Relaxed structures: Pm-3m ScPd3(100) on Fm-3m CaS(100)

1 cell of ScPd3(100) on 1 of CaS(100), with [001] along [011]; the film is strained by +1.4% and +1.4% in the plane and −1.4% along its normal. The learned potential PET-MAD placed the film on the substrate, for up to three pairs of terminations. DFT then relaxed up to 6 Å on each side of the interface, with the rest of the substrate held and the rest of the film rigid, and the same atoms of each slab alone.

The interface (7 Ca, 9 Pd, 7 S and 3 Sc atoms), relaxed in r2SCAN+rVV10:
26
Lattice="4.0193 0 0 0 4.0193 0 0 0 43.2" pbc="T T F"
S 2.013 2.008 6.899
Ca 0.003 4.017 6.98
Ca 2.012 2.009 9.739
S 0.001 4.019 9.773
Ca 0 0 12.596
S 2.01 2.01 12.596
S 0 0 15.438
Ca 2.01 2.01 15.438
Ca 0 0 18.28
S 2.01 2.01 18.28
Ca 2.011 2.006 21.114
S 0.002 4.016 21.126
S 2.013 2.003 23.958
Ca 0.003 4.013 23.984
Sc 2.015 2 26.572
Pd 0.006 4.01 26.782
Pd 0.006 1.999 28.556
Pd 2.015 4.009 28.556
Sc 2.015 1.999 30.517
Pd 0.006 4.009 30.508
Pd 0.005 1.999 32.423
Pd 2.016 4.009 32.424
Sc 2.018 2 34.43
Pd 0.006 4.01 34.352
Pd 0.006 2 36.245
Pd 2.016 4.009 36.245

The strained slab of Pm-3m ScPd3(100) alone (9 Pd and 3 Sc atoms), relaxed in r2SCAN+rVV10:
12
Lattice="4.0193 0 0 0 4.0193 0 0 0 23.04" pbc="T T F"
Pd 0.006 4.007 6.722
Sc 2.016 1.999 6.818
Pd 0.006 1.998 8.609
Pd 2.016 4.008 8.608
Sc 2.016 1.998 10.593
Pd 0.007 4.008 10.579
Pd 0.006 1.998 12.499
Pd 2.017 4.008 12.499
Pd 0.007 4.009 14.428
Sc 2.019 1.999 14.506
Pd 0.006 1.999 16.321
Pd 2.017 4.008 16.32

The interface (7 Ca, 9 Pd, 7 S and 3 Sc atoms), relaxed in r2SCAN+rVV10:
26
Lattice="4.0193 0 0 0 4.0193 0 0 0 43.2" pbc="T T F"
S 2.013 2.008 7.103
Ca 0.003 4.017 7.184
Ca 2.012 2.009 9.943
S 0.001 4.019 9.977
Ca 0 0 12.8
S 2.01 2.01 12.8
S 0 0 15.642
Ca 2.01 2.01 15.642
Ca 0 0 18.484
S 2.01 2.01 18.484
Ca 2.029 1.999 21.346
S 0.019 4.009 21.319
Ca 0.086 3.982 24.124
S 2.062 1.986 24.269
Pd 0.434 1.87 26.346
Pd 2.393 3.861 26.386
Pd 2.485 1.838 28.268
Sc 0.441 3.858 28.33
Pd 0.457 1.845 30.22
Pd 2.461 3.853 30.219
Sc 0.451 3.854 32.146
Pd 2.462 1.846 32.17
Pd 0.452 1.843 34.138
Pd 2.461 3.853 34.137
Pd 2.459 1.841 36.026
Sc 0.453 3.855 36.011

The strained slab of Pm-3m ScPd3(100) alone (9 Pd and 3 Sc atoms), relaxed in r2SCAN+rVV10:
12
Lattice="4.0193 0 0 0 4.0193 0 0 0 23.04" pbc="T T F"
Pd 0.494 1.823 6.716
Pd 2.503 3.833 6.716
Pd 2.504 1.823 8.599
Sc 0.494 3.833 8.557
Pd 0.494 1.823 10.539
Pd 2.504 3.833 10.539
Sc 0.494 3.832 12.441
Pd 2.505 1.824 12.465
Pd 0.495 1.821 14.434
Pd 2.503 3.832 14.432
Pd 2.502 1.819 16.321
Sc 0.496 3.833 16.306
